Relaxed surfaces of GeCd14Te16 (Pmm2)

Miller indices refer to the conventional cell with roughly a = 9.2 Å, b = 9.1 Å, c = 12.8 Å. A slab's termination, or an adsorbate's site, needn't be the most stable one. Unless it was free, the lattice is the bulk crystal's, which may come from another functional.

A (010) slab (28 Cd, 2 Ge and 32 Te atoms), relaxed in r2SCAN+rVV10 with the first 31 atoms held:
62
Lattice="9.2342 0 0 0 12.6635 0 0 0 30.355" pbc="T T F"
Te 2.296 4.784 11.747
Te 6.938 4.784 11.747
Cd 4.617 6.345 11.747
Cd 0 6.396 11.747
Te 2.329 11.377 11.747
Te 6.906 11.377 11.747
Ge 4.617 12.603 11.747
Te 0 1.293 13.709
Te 4.617 1.549 13.871
Cd 2.092 3.06 13.961
Cd 7.142 3.06 13.961
Te 0 8.058 14.012
Cd 2.377 9.619 13.992
Cd 6.857 9.619 13.992
Te 4.617 7.934 14.051
Cd 0 0.391 16.304
Te 2.29 4.644 16.304
Te 6.944 4.644 16.304
Cd 4.617 6.24 16.304
Cd 0 6.367 16.304
Te 2.224 11.191 16.304
Te 7.01 11.191 16.304
Cd 4.617 12.571 16.304
Cd 2.092 3.06 18.647
Cd 7.142 3.06 18.647
Te 4.617 7.934 18.557
Te 0 8.058 18.597
Cd 2.377 9.619 18.616
Cd 6.857 9.619 18.616
Te 4.617 1.549 18.737
Te 0 1.293 18.899
Te 2.273 11.037 6.869
Te 6.961 11.037 6.869
Te 2.288 4.545 7.021
Te 6.946 4.545 7.021
Cd 4.617 12.201 7.702
Cd 4.617 5.823 7.794
Cd 0 5.915 7.832
Cd 0 12.368 7.784
Cd 2.1 3.128 9.431
Cd 7.134 3.128 9.431
Cd 2.365 9.737 9.359
Cd 6.869 9.737 9.359
Te 4.617 8.023 9.479
Te 0 8.137 9.518
Te 4.617 1.571 9.675
Te 0 1.4 9.913
Te 2.291 11.414 20.822
Te 6.943 11.414 20.822
Ge 4.617 12.59 20.831
Te 2.287 4.784 20.883
Te 6.948 4.784 20.883
Cd 4.617 6.402 20.984
Cd 0 6.465 20.973
Cd 2.398 9.223 22.534
Cd 6.836 9.223 22.534
Cd 2.024 2.572 22.558
Cd 7.211 2.572 22.558
Te 4.617 1.328 22.988
Te 0 8.049 23.29
Te 4.617 7.848 23.401
Te 0 1.313 23.766

A (010) slab (28 Cd, 2 Ge and 32 Te atoms), relaxed in r2SCAN+rVV10 with the first 31 atoms held:
62
Lattice="9.2342 0 0 0 12.6635 0 0 0 30.6462" pbc="T T F"
Cd 0 0.391 11.747
Te 2.29 4.644 11.747
Te 6.944 4.644 11.747
Cd 4.617 6.24 11.747
Cd 0 6.367 11.747
Te 2.224 11.191 11.747
Te 7.01 11.191 11.747
Cd 4.617 12.571 11.747
Te 4.617 7.934 14
Te 0 8.058 14.04
Cd 2.092 3.06 14.09
Cd 7.142 3.06 14.09
Cd 2.377 9.619 14.059
Cd 6.857 9.619 14.059
Te 4.617 1.549 14.18
Te 0 1.293 14.342
Te 2.296 4.784 16.304
Te 6.938 4.784 16.304
Cd 4.617 6.345 16.304
Cd 0 6.396 16.304
Te 2.329 11.377 16.304
Te 6.906 11.377 16.304
Ge 4.617 12.603 16.304
Te 0 1.293 18.266
Te 4.617 1.549 18.428
Cd 2.092 3.06 18.518
Cd 7.142 3.06 18.518
Cd 2.377 9.619 18.549
Cd 6.857 9.619 18.549
Te 4.617 7.934 18.608
Te 0 8.058 18.569
Te 2.31 4.568 6.882
Te 6.924 4.568 6.882
Te 2.439 11.332 7.161
Te 6.795 11.332 7.161
Cd 4.617 5.829 7.686
Cd 0 5.862 7.65
Ge 4.617 12.221 7.88
Te 0 1.317 9.157
Cd 2.051 3.143 9.306
Cd 7.183 3.143 9.306
Te 4.617 1.635 9.442
Te 0 8.025 9.403
Cd 2.354 9.615 9.438
Cd 6.88 9.615 9.438
Te 4.617 7.931 9.487
Te 2.301 4.77 20.75
Te 6.933 4.77 20.75
Cd 0 0.289 20.871
Cd 0 6.439 20.924
Te 2.259 11.157 20.895
Te 6.975 11.157 20.895
Cd 4.617 0.013 20.957
Cd 4.617 6.385 20.995
Cd 2.283 2.744 22.624
Cd 6.951 2.744 22.624
Cd 2.311 9.012 22.638
Cd 6.924 9.012 22.638
Te 0 1.438 23.439
Te 4.617 1.467 23.361
Te 0 7.7 23.425
Te 4.617 7.714 23.454

A (112) slab (42 Cd, 3 Ge and 48 Te atoms), relaxed in r2SCAN+rVV10 with the first 31 atoms held:
93
Lattice="12.9744 0 0 -0.1699 18.1293 0 0 0 26.2944" pbc="T T F"
Te 11.426 9.187 11.721
Cd 2.874 11.497 11.936
Ge 3.116 6.92 12.043
Te 4.661 13.698 12.002
Te 11.307 0.191 12.087
Cd 3.133 2.567 12.122
Te 11.186 4.816 12.124
Te 4.608 9.126 12.138
Cd 9.76 11.345 12.085
Te 11.17 13.78 12.117
Cd 9.518 16.037 12.095
Cd 3.031 16.052 12.112
Te 4.812 0.272 12.182
Cd 9.671 2.463 12.223
Te 4.745 4.914 12.288
Cd 9.603 7.236 12.366
Cd 12.738 9.242 14.138
Cd 12.889 4.577 14.285
Te 7.78 6.544 14.301
Te 1.624 6.963 14.251
Te 7.974 11.358 14.286
Cd 6.317 13.643 14.286
Cd 12.859 0.212 14.421
Cd 6.469 8.959 14.414
Te 1.465 11.471 14.371
Cd 12.805 13.752 14.398
Te 7.9 15.973 14.378
Cd 6.517 0.177 14.455
Te 1.618 2.411 14.472
Te 1.421 16.066 14.461
Te 8.06 2.572 14.573
Te 4.795 13.811 7.179
Te 4.97 0.256 7.28
Te 11.352 0.35 7.333
Te 4.936 4.799 7.288
Te 4.828 9.365 7.26
Te 11.448 5.007 7.441
Te 11.067 13.724 7.465
Te 11.249 9.745 7.708
Ge 9.475 11.583 7.662
Cd 3.622 2.516 8.091
Cd 3.407 11.618 8.131
Cd 3.496 16.084 8.059
Cd 9.889 16.173 8.123
Cd 10.109 2.694 8.236
Cd 3.625 7.049 8.166
Cd 10.096 7.271 8.312
Cd 6.178 13.815 9.596
Cd 12.859 0.192 9.694
Cd 6.217 9.268 9.661
Te 1.215 11.206 9.712
Cd 6.291 0.303 9.754
Te 1.494 2.52 9.847
Cd 6.191 4.856 9.794
Cd 12.774 13.596 9.783
Te 1.349 16.006 9.805
Cd 12.882 4.873 9.864
Te 7.935 11.577 9.875
Te 7.774 16.128 9.882
Te 7.937 2.597 9.977
Te 7.926 7.08 9.995
Te 1.531 7.236 10.024
Te 4.846 4.507 16.204
Ge 9.838 2.156 16.5
Te 11.147 9.024 16.459
Te 11.141 4.526 16.562
Cd 9.314 6.831 16.602
Te 4.692 9.172 16.611
Te 11.049 13.662 16.582
Te 4.632 13.803 16.603
Te 4.782 0.156 16.7
Cd 9.485 11.321 16.72
Cd 9.573 16.091 16.725
Cd 3.281 6.715 16.752
Cd 3.04 11.479 16.767
Cd 2.868 16.07 16.916
Te 11.598 0.145 16.988
Cd 3.109 2.483 17.022
Cd 6.861 4.632 18.022
Cd 0.31 9.17 18.216
Cd 7.02 0.012 18.277
Cd 6.812 13.691 18.314
Cd 0.341 4.43 18.356
Cd 6.808 9.094 18.386
Cd 0.247 13.76 18.351
Te 8.472 2.387 18.747
Te 0.739 16.443 18.656
Te 1.584 6.831 18.966
Te 1.548 11.462 19.143
Te 1.477 2.129 19.188
Te 8.145 6.806 19.156
Te 8.116 11.397 19.158
Te 8.175 15.935 19.187

A (100) slab (28 Cd, 2 Ge and 32 Te atoms), relaxed in r2SCAN+rVV10 with the first 31 atoms held:
62
Lattice="9.114 0 0 0 12.6635 0 0 0 30.6087" pbc="T T F"
Te 2.265 4.605 11.807
Te 6.85 4.605 11.807
Cd 0 6.267 11.807
Cd 4.557 6.296 11.807
Te 1.962 11.371 11.807
Te 7.152 11.371 11.807
Cd 4.557 12.273 11.807
Cd 2.214 9.603 13.899
Cd 6.9 9.603 13.899
Te 4.557 1.472 14.031
Te 0 1.287 14.136
Te 0 7.879 14.104
Te 4.557 8.019 14.097
Cd 2.245 3.045 14.185
Cd 6.869 3.045 14.185
Ge 0 0.061 16.424
Cd 4.557 0.093 16.424
Te 2.304 4.73 16.424
Te 6.81 4.73 16.424
Cd 0 6.319 16.424
Cd 4.557 6.423 16.424
Te 2.124 11.115 16.424
Te 6.99 11.115 16.424
Te 0 1.287 18.713
Cd 2.245 3.045 18.664
Cd 6.869 3.045 18.664
Te 0 7.879 18.745
Te 4.557 1.472 18.817
Te 4.557 8.019 18.752
Cd 2.214 9.603 18.949
Cd 6.9 9.603 18.949
Te 2.292 4.468 7.003
Te 6.822 4.468 7.003
Te 2.08 11.053 7.099
Te 7.034 11.053 7.099
Ge 0 0.145 7.317
Cd 0 5.782 7.776
Cd 4.557 12.209 7.761
Cd 4.557 5.804 7.876
Cd 2.166 3.023 9.404
Cd 6.948 3.023 9.404
Te 0 7.911 9.528
Te 4.557 8.035 9.544
Cd 2.207 9.689 9.608
Cd 6.907 9.689 9.608
Te 0 1.205 9.738
Te 4.557 1.537 9.651
Te 2.259 4.678 20.953
Te 6.855 4.678 20.953
Cd 4.557 6.343 21.109
Te 2.008 11.307 21.119
Te 7.106 11.307 21.119
Cd 0 6.373 21.18
Cd 4.557 12.471 21.284
Cd 2.245 2.505 22.689
Cd 6.869 2.505 22.689
Cd 2.256 9.095 22.735
Cd 6.859 9.095 22.735
Te 0 1.048 23.283
Te 4.557 7.754 23.515
Te 0 7.717 23.609
Te 4.557 1.354 23.654

A (010) slab (56 Cd, 4 Ge and 64 Te atoms), relaxed in r2SCAN+rVV10:
124
Lattice="9.2342 0 0 0 25.3271 0 0 0 32.6081" pbc="T T F"
Te 2.285 17.365 6.793
Te 6.949 17.365 6.793
Te 2.425 24.184 7.298
Te 6.809 24.184 7.298
Cd 4.617 18.519 7.621
Cd 0 18.599 7.658
Ge 4.617 25.018 8.003
Te 0 1.461 9.039
Te 0 14.095 9.005
Te 4.617 7.674 9.113
Cd 2.263 15.733 9.138
Cd 6.972 15.733 9.138
Te 0 7.591 9.221
Te 4.617 14.213 9.163
Te 0 20.797 9.399
Te 4.617 20.62 9.476
Cd 2.388 22.286 9.474
Cd 6.847 22.286 9.474
Te 4.617 1.765 9.605
Cd 2.301 8.992 9.94
Cd 6.933 8.992 9.94
Cd 1.994 2.904 10.154
Cd 7.241 2.904 10.154
Cd 4.617 12.687 11.432
Cd 0 13.066 11.527
Cd 4.617 6.475 11.607
Te 2.243 11.171 11.621
Te 6.991 11.171 11.621
Te 2.263 17.423 11.555
Te 6.971 17.423 11.555
Cd 0 0.289 11.653
Cd 0 6.497 11.785
Cd 4.617 18.94 11.792
Cd 0 19.12 11.763
Te 2.267 23.888 11.787
Te 6.967 23.888 11.787
Cd 4.617 0.003 12.022
Te 2.328 4.816 12.052
Te 6.907 4.816 12.052
Cd 2.09 15.761 13.81
Cd 7.144 15.761 13.81
Te 4.617 7.999 13.992
Cd 2.377 9.718 14.003
Cd 6.858 9.718 14.003
Te 4.617 14.223 13.986
Te 4.617 20.679 14.033
Te 0 20.836 14.04
Te 0 8.133 14.097
Te 0 1.319 14.235
Te 0 13.991 14.152
Cd 2.382 22.359 14.17
Cd 6.853 22.359 14.17
Cd 2.076 3.114 14.345
Cd 7.158 3.114 14.345
Te 4.617 1.652 14.352
Ge 4.617 12.692 16.136
Te 2.288 17.486 16.085
Te 6.947 17.486 16.085
Te 2.321 11.483 16.231
Te 6.913 11.483 16.231
Cd 0 6.446 16.348
Cd 4.617 6.373 16.283
Cd 4.617 19.036 16.325
Cd 0 19.11 16.26
Te 2.321 24.146 16.377
Te 6.913 24.146 16.377
Ge 4.617 0.028 16.473
Te 2.288 4.822 16.523
Te 6.947 4.822 16.523
Te 4.617 14.316 18.256
Cd 2.076 15.778 18.263
Cd 7.158 15.778 18.263
Cd 2.382 9.695 18.438
Cd 6.853 9.695 18.438
Te 0 13.982 18.373
Te 0 1.328 18.456
Te 0 20.797 18.511
Te 4.617 1.559 18.622
Te 4.617 8.015 18.575
Te 0 8.172 18.568
Te 4.617 20.662 18.616
Cd 2.377 22.382 18.605
Cd 6.858 22.382 18.605
Cd 2.09 3.097 18.798
Cd 7.144 3.097 18.798
Cd 4.617 12.667 20.586
Te 2.328 17.48 20.556
Te 6.907 17.48 20.556
Cd 4.617 6.276 20.816
Cd 0 6.456 20.845
Te 2.267 11.224 20.821
Te 6.967 11.224 20.821
Cd 0 19.16 20.823
Cd 0 12.952 20.955
Cd 4.617 19.138 21.001
Te 2.243 23.834 20.987
Te 6.991 23.834 20.987
Cd 0 0.403 21.081
Te 2.263 4.759 21.053
Te 6.971 4.759 21.053
Cd 4.617 0.023 21.176
Cd 1.994 15.568 22.454
Cd 7.241 15.568 22.454
Cd 2.301 21.655 22.668
Cd 6.933 21.655 22.668
Te 4.617 14.428 23.003
Te 4.617 7.956 23.132
Cd 2.388 9.622 23.134
Cd 6.847 9.622 23.134
Te 0 8.134 23.209
Te 4.617 1.55 23.445
Te 0 20.255 23.387
Cd 2.263 3.07 23.47
Cd 6.972 3.07 23.47
Te 4.617 20.337 23.495
Te 0 1.432 23.603
Te 0 14.124 23.569
Ge 4.617 12.355 24.605
Cd 0 5.936 24.95
Cd 4.617 5.856 24.987
Te 2.425 11.521 25.31
Te 6.809 11.521 25.31
Te 2.285 4.701 25.815
Te 6.949 4.701 25.815
